Relaxed structures: amorphous Hf63Ti27Ta10 oxide

A learned potential made each cell by melting and quenching, and DFT then relaxed it at 0 K.

A cell of the glass, with its volume free (Hf21O70Ta4Ti9), relaxed in r2SCAN+rVV10:
104
Lattice="10.7572 0 0 0 10.7572 0 0 0 10.7572" pbc="T T T"
O 1.839 4.559 0.067
O 7.501 5.498 0.078
O 3.469 6.554 0.163
O 2.384 1.869 0.438
Hf 5.178 9.735 0.377
Hf 9.213 9.81 0.36
O 10.134 5.802 0.476
O 0.58 10.269 0.516
O 10.435 2.767 0.563
O 8.398 7.793 0.627
O 7.106 10.314 0.613
Hf 3.83 4.603 0.718
Hf 8.884 3.988 0.759
O 3.056 9.842 0.885
Ta 6.603 6.899 1.096
O 1.07 7.396 1.641
O 9.041 0.699 1.714
O 4.747 2.875 1.724
Ti 3.699 1.406 1.827
O 7.424 3.051 1.84
O 5.503 5.434 1.772
O 5.469 8.38 1.97
Hf 7.003 1.017 2.147
Hf 9.715 7.007 2.171
Hf 1.357 9.375 2.163
O 5.1 0.133 2.253
O 9.952 9.052 2.309
O 3.012 4.636 2.544
O 9.482 4.834 2.543
O 7.636 6.739 2.703
Hf 5.959 3.917 3.208
O 0.669 0.216 3.4
Ti 9.549 0.263 3.443
O 2.91 1.95 3.389
O 3.06 9.86 3.414
O 0.47 3.329 3.481
Ti 4.872 9.081 3.62
O 7.602 10.63 3.635
O 6.162 2.054 3.903
Ta 2.178 3.778 3.962
O 4.045 7.543 4.074
O 9.136 1.983 4.205
Ta 9.454 3.824 4.211
O 7.583 4.608 4.258
O 9.525 6.872 4.254
O 6.505 8.236 4.295
O 1.035 8.588 4.411
O 1.599 5.574 4.572
Ti 7.479 6.708 4.627
O 4.575 3.919 4.815
O 9.448 9.731 4.852
Hf 1.961 10.583 4.976
O 5.359 10.441 5.142
Hf 2.48 7.266 5.211
Ti 10.155 8.177 5.464
Hf 7.32 9.744 5.539
Hf 5.217 1.936 5.708
O 10.049 4.519 5.844
O 6.161 6.126 5.817
O 3.371 0.981 5.919
O 1.866 3.405 5.867
O 8.177 7.768 6.097
O 2.908 9.124 6.193
O 0.794 0.756 6.392
O 0.74 7.159 6.501
O 3.028 5.832 6.646
Hf 4.816 4.896 6.726
O 8.125 0.217 6.772
O 6.48 3.431 6.797
Hf 0.992 5.075 6.875
O 5.947 8.83 7.073
O 10.115 9.084 7.177
Hf 4.37 10.11 7.229
O 4.072 3.038 7.307
O 5.658 0.918 7.413
Hf 2.088 2.061 7.371
O 9.348 2.418 7.443
Ti 6.891 7.244 7.529
Hf 9.848 0.42 7.665
O 7.871 5.539 7.897
Ta 8.031 3.532 8.068
O 5.165 6.372 8.219
Ti 0.567 8.169 8.252
O 1.414 3.74 8.369
O 3.347 0.875 8.503
O 0.105 6.066 8.599
O 1.396 9.706 8.563
O 7.919 7.919 8.771
O 2.28 7.309 8.929
O 0.866 1.435 9.048
Hf 5.105 2.137 9.043
O 4.108 9.286 9.203
O 7.063 2.587 9.364
Ti 4.09 7.363 9.353
O 9.208 4.193 9.492
Hf 9.008 6.384 9.534
O 9.247 10.751 9.452
O 4.508 3.862 9.794
O 10.474 8.045 9.929
Hf 2.177 0.003 10.028
Ti 1.044 2.908 10.246
O 5.731 7.823 10.375
O 4.805 0.916 10.608
Hf 1.274 6.468 10.574

A cell of the glass, with its volume free (Hf21O65Ta2Ti9), relaxed in r2SCAN+rVV10:
97
Lattice="10.6303 0 0 0 10.6303 0 0 0 10.6303" pbc="T T T"
Ti 9.826 7.15 0.188
Hf 6.55 7.838 0.214
Hf 2.57 2.415 0.363
O 7.913 6.206 0.412
O 8.404 8.812 0.499
O 1.05 3.904 0.561
O 1.055 7.405 0.603
Hf 8.687 0.45 0.689
O 2.036 9.809 0.781
O 3.92 1.081 0.9
O 6.776 1.059 0.895
O 3.668 3.915 1.182
Hf 3.123 8.089 1.325
O 5.473 5.729 1.42
O 1.061 1.591 1.578
O 8.798 4.246 1.613
O 5.071 8.678 1.584
O 10.108 10.002 1.811
O 9.797 7.095 2.112
Hf 10.435 3.202 2.174
O 8.881 1.738 2.378
Hf 7.299 5.416 2.367
O 7.203 7.635 2.393
O 2.931 6.34 2.482
Ti 8.883 8.707 2.507
Ta 1.304 10.501 2.509
O 7.605 10.09 2.702
Hf 6.91 1.676 2.926
O 6.209 3.578 2.896
Hf 4.237 4.77 2.951
Hf 0.964 6.642 3.045
O 1.838 8.678 3.01
O 0.569 4.79 3.071
Ti 6.056 9.069 3.173
O 2.664 0.71 3.539
O 5.467 0.284 3.584
O 5.571 6.006 3.93
O 8.413 5.702 4.114
O 0.225 2.545 4.199
O 3.048 3.689 4.153
O 9.449 8.363 4.274
O 4.402 8.567 4.259
O 0.278 10.443 4.279
O 7.83 1.331 4.737
O 6.808 8.377 4.818
Hf 3.86 10.395 4.789
O 1.074 7.036 5.049
Hf 9.825 1.207 5.311
Ti 1.741 3.149 5.299
Ti 5.126 7.082 5.347
Ta 8.22 7.129 5.261
Hf 0.531 8.905 5.711
O 3.7 6.12 5.843
O 5.814 2.949 6.086
O 1.124 4.551 6.107
O 2.267 10.13 6.089
O 6.711 6.342 6.26
O 4.951 0.244 6.386
Hf 6.868 1.299 6.553
O 0.701 1.758 6.632
O 9.83 10.091 6.632
O 3.152 2.56 6.707
O 9.363 7.544 6.708
Hf 2.001 6.216 6.781
O 8.756 1.792 7.069
O 4.956 8.046 7.167
O 7.098 9.982 7.293
Ti 4.802 3.098 7.539
O 1.481 8.061 7.481
Hf 2.389 0.886 7.619
Ti 5.341 9.58 7.913
O 5.024 4.782 8.141
Ti 6.475 6.199 8.133
Hf 8.757 9.066 8.126
O 6.051 1.807 8.364
O 7.695 5.024 8.449
O 9.965 3.652 8.55
Hf 10.147 1.607 8.562
O 2.056 5.373 8.617
O 3.856 0.028 8.719
O 7.41 7.737 8.796
O 0.99 10.601 8.768
O 1.521 2.388 9.158
O 8.944 0.089 9.307
O 10.198 8.247 9.349
Ti 0.827 4.317 9.391
O 4.077 2.784 9.524
Hf 1.532 8.753 9.513
O 5.475 6.535 9.721
O 5.914 9.649 9.769
O 10.116 5.562 10.011
O 3.27 7.94 10.024
Hf 5.267 0.99 10.141
Hf 8.493 4.205 10.114
Hf 4.949 4.63 10.322
O 9.359 2.226 10.471
O 6.584 3.65 10.526

A cell of the glass, with its volume free (Hf21O68Ta4Ti8), relaxed in r2SCAN+rVV10:
101
Lattice="10.6085 0 0 0 10.6085 0 0 0 10.6085" pbc="T T T"
O 9.092 2.46 0.115
Hf 4.55 5.126 0.226
O 5.618 0.33 0.255
Hf 7.653 1.199 0.308
Hf 7.554 7.17 0.381
Ti 10.327 9.219 0.383
Hf 2.249 7.359 0.594
O 3.668 8.901 0.679
O 8.714 10.184 0.794
Ti 1.062 3.047 1.085
O 5.017 3.399 1.187
O 8.208 5.289 1.165
O 5.837 6.687 1.319
O 0.261 7.519 1.304
O 3.649 1.372 1.369
O 3.292 5.93 1.394
O 10.442 4.351 1.504
O 0.536 1.557 1.837
O 2.458 3.622 1.956
O 8.148 7.937 2.13
Hf 4.416 10.219 2.194
O 7.531 1.287 2.361
O 6.341 9.433 2.431
O 10.577 9.693 2.372
O 2.204 7.704 2.671
Hf 8.422 9.975 2.862
Hf 3.949 2.702 2.979
Hf 9.192 4.978 3.063
Ta 6.197 7.545 3.13
O 2.55 10.326 3.053
Ti 0.383 8.019 3.266
Ta 1.052 0.722 3.448
O 5.057 0.959 3.61
O 7.379 5.986 3.563
O 5.699 3.463 3.686
O 4.544 8.712 3.806
O 4.889 6.262 3.931
O 9.953 6.608 3.934
O 9.674 0.975 3.98
O 2.003 2.238 4.091
Hf 7.01 1.93 4.213
O 8.117 3.664 4.243
Ti 3.099 7.117 4.233
O 2.381 5.504 4.431
O 9.548 9.029 4.469
O 10.55 4.03 4.56
O 7.481 10.565 4.675
O 1.459 8.143 4.84
Hf 6.245 4.97 4.881
O 6.912 8.139 4.883
O 3.856 3.159 5.31
O 0.914 10.59 5.317
Hf 5.643 9.875 5.356
Hf 1.842 3.918 5.46
Ta 9.627 0.258 5.845
Hf 8.854 7.557 5.753
O 3.678 0.026 5.893
O 5.903 1.357 6.001
O 8.321 5.537 5.997
O 8.417 1.866 6.125
O 3.478 7.784 6.114
Ti 2.292 9.352 6.092
Hf 9.282 3.76 6.154
Ti 4.016 1.802 6.518
O 5.562 6.031 6.534
O 6.627 3.788 6.579
O 8.906 9.431 6.848
O 0.471 3.989 7.049
O 2.839 5.043 7.046
O 10.358 7.12 7.111
O 5.895 9.601 7.291
O 10.455 1.045 7.371
O 2.411 2.303 7.395
O 7.635 7.42 7.451
Hf 4.015 6.545 7.696
O 1.703 9.711 7.669
Hf 6.933 2.155 7.792
Hf 7.119 5.496 7.824
O 4.934 1.972 8.172
O 8.418 3.767 8.261
Hf 7.496 9.22 8.381
Hf 1.88 4.263 8.649
Hf 1.396 0.863 8.661
O 3.853 8.304 8.7
O 7.754 0.58 8.844
Ti 10.232 7.041 8.865
O 5.57 5.763 9.133
O 8.397 6.047 9.412
O 3.421 0.487 9.469
O 0.262 5.304 9.457
O 2.914 5.976 9.503
O 0.958 7.971 9.637
O 3.562 3.564 9.734
O 9.042 8.37 9.744
Ti 4.528 9.499 9.732
O 1.111 2.696 9.8
O 6.464 2.634 9.871
O 6.342 8.558 9.923
O 0.637 10.499 10.246
Ta 4.602 2.016 10.281
Hf 9.231 4.34 10.287

A cell of the glass, with its volume free (Hf21O67Ta2Ti10), relaxed in r2SCAN+rVV10:
100
Lattice="10.6099 0 0 0 10.6099 0 0 0 10.6099" pbc="T T T"
Hf 10.275 5.231 0.027
O 2.732 2.939 0.061
Hf 0.668 9.217 0.118
O 2.251 10.36 0.226
O 9.9 0.112 0.41
Ti 7.609 3.249 0.461
O 4.407 0.74 0.566
Ti 10.124 2.002 0.611
O 6.956 1.225 0.659
Ti 7.904 7.188 0.678
O 4.539 8.281 0.872
O 3.623 5.737 0.992
O 9.299 3.743 1.208
O 7.739 8.918 1.192
Hf 5.851 10.234 1.447
O 6.459 6.397 1.479
O 9.283 6.335 1.602
Hf 3.02 1.59 1.682
O 0.965 1.818 1.716
O 1.018 5.233 1.843
O 4.345 3.454 1.895
O 0.262 8.893 2.01
O 9.174 1.683 2.334
O 6.975 3.206 2.297
Hf 9.103 10.165 2.309
Ti 5.127 7.177 2.517
Hf 2.76 4.806 2.775
O 2.505 0.046 3.026
O 5.329 8.924 2.974
O 4.769 1.018 3.061
O 7.279 10.521 3.147
Hf 10.192 5.847 3.336
O 2.504 2.833 3.4
O 3.536 6.648 3.376
Ti 8.505 3.218 3.5
Hf 5.442 2.877 3.629
O 10.41 0.08 3.74
Hf 0.637 1.937 3.77
O 10.395 3.82 3.77
O 8.223 5.071 3.783
O 8.905 8.367 3.8
Hf 1.206 9.306 3.8
O 0.849 7.356 4.063
O 6.317 7.045 4.189
O 5.056 4.685 4.322
Hf 6.899 8.992 4.411
O 1.899 5.157 4.735
Hf 3.712 0.293 4.756
O 9.338 1.977 4.883
O 7.144 3.101 4.89
O 2.898 8.851 4.955
Ti 2.707 6.905 5.13
O 1.743 0.977 5.292
Hf 6.749 5.344 5.254
O 9.803 6.13 5.393
O 5.304 9.821 5.399
O 4.55 2.06 5.481
Ti 9.71 8.031 5.527
O 0.41 9.298 5.828
O 8.134 9.072 6.03
O 4.181 6.996 6.201
Hf 0.536 4.952 6.51
Ta 8.777 2.272 6.643
O 1.608 6.722 6.743
Ti 4.387 8.739 6.819
O 9.279 4.006 6.923
O 7.245 6.483 6.983
Hf 1.189 0.167 7.098
O 1.399 3.27 7.068
O 6.107 4.327 7.073
O 3.311 10.354 7.057
Hf 5.053 2.689 7.284
O 10.091 1.231 7.393
O 9.66 7.652 7.439
O 7.089 1.822 7.48
O 5.939 8.847 7.569
Hf 7.825 8.4 7.948
O 3.669 3.638 8.474
Hf 0.759 7.387 8.452
O 0.893 9.42 8.604
O 2.144 1.228 8.673
O 5.092 1.262 8.69
O 0.522 5.348 8.654
Hf 6.725 5.483 8.695
Ti 1.861 2.988 8.834
O 3.714 8.512 8.785
O 8.245 10.188 8.76
Ta 6.984 0.799 9.337
O 4.84 5.919 9.371
Hf 3.73 10.48 9.408
O 7.209 7.3 9.544
O 8.499 2.186 9.824
O 6.156 3.666 9.914
O 0.337 3.234 10.018
O 8.293 5.024 9.993
O 5.903 9.928 9.978
O 10.018 7.424 10.093
Ti 3.768 7.266 10.241
O 1.908 7.435 10.251
Hf 4.285 4.171 10.5

A cell of the glass, with its volume free (Hf20O66Ta4Ti8), relaxed in r2SCAN+rVV10:
98
Lattice="10.6081 0 0 0 10.6081 0 0 0 10.6081" pbc="T T T"
Hf 3.747 7.741 0.001
O 2.007 0.887 0.154
O 4.518 1.643 0.211
O 10.266 7.089 0.222
O 10.27 3.984 0.363
O 2.183 9.019 0.572
O 7.567 8.319 0.77
O 9.064 0.018 1.113
O 2.144 3.514 1.055
O 3.307 6.262 1.243
Hf 3.75 0.052 1.275
Hf 0.581 10.378 1.302
O 4.927 8.931 1.472
O 7.37 2.225 1.588
O 4.752 3.95 1.872
O 0.149 1.622 2.103
Hf 0.123 3.694 2.214
Ta 3.142 4.724 2.245
Hf 10.271 6.932 2.168
O 9.073 5.322 2.423
Ta 6.646 8.61 2.428
O 0.094 8.874 2.537
O 2.216 0.19 2.639
O 1.161 5.513 2.654
O 4.853 0.991 2.752
Hf 8.682 1.139 2.82
Hf 5.94 2.789 2.969
O 7.441 10.126 3.013
O 6.155 6.823 3.114
O 8.507 7.711 3.252
O 1.851 3.139 3.501
O 9.499 2.969 3.669
O 6.942 4.313 3.824
Ti 7.864 5.882 3.761
Ti 1.401 1.423 3.903
O 3.559 5.516 3.987
O 10.099 0.233 4.134
O 5.243 9.142 4.118
O 7.254 1.7 4.217
O 0.124 7.086 4.311
Ti 9.982 8.878 4.366
Ti 1.768 6.249 4.506
O 2.637 7.804 4.498
Hf 4.928 0.502 4.734
Hf 4.803 7.273 4.676
O 5.012 2.665 4.824
O 2.966 0.791 5.012
O 8.777 5.366 5.217
Hf 8.326 3.195 5.304
O 8.63 9.317 5.582
O 0.816 1.704 5.686
O 0.612 9.253 5.727
O 6.486 7.189 5.861
O 1.864 6.064 6.321
O 8.609 1.648 6.418
O 4.106 7.884 6.446
Hf 9.941 0.305 6.483
O 7.016 4.068 6.64
Hf 2.119 8.238 6.622
O 5.218 0.904 6.667
Ti 2.332 1.326 6.789
O 3.047 3.104 6.809
Hf 5.197 3.192 6.796
O 4.549 5.16 7.107
O 9.671 3.974 7.152
Ti 8.518 5.346 7.172
O 9.475 7.02 7.151
Hf 7.846 8.356 7.164
O 2.861 9.977 7.258
O 0.812 0.691 7.876
Hf 2.581 4.845 7.942
Hf 5.166 6.96 7.864
O 6.08 9.042 7.954
O 8.797 10.096 8.043
O 7.088 6.372 8.132
O 1.069 8.303 8.382
Hf 5.275 0.27 8.602
O 3.265 1.294 8.595
O 5.848 2.352 8.587
O 0.879 5.571 8.805
O 3.281 6.913 8.77
O 1.425 3.18 8.925
Ti 10.412 6.994 8.962
O 9.052 5.42 9.119
Hf 1.908 10.129 9.142
Ti 10.185 3.797 9.174
O 8.552 8.029 9.219
O 8.866 2.521 9.371
O 3.784 4.159 9.453
O 4.007 9.729 9.763
O 6.982 0.319 9.892
O 5.558 7.08 9.976
Ta 8.577 9.819 9.997
O 10.554 9.954 9.993
Ta 2.952 2.627 10.092
Hf 7.096 2.619 10.173
Hf 7.453 6.403 10.16
O 6.955 4.548 10.551
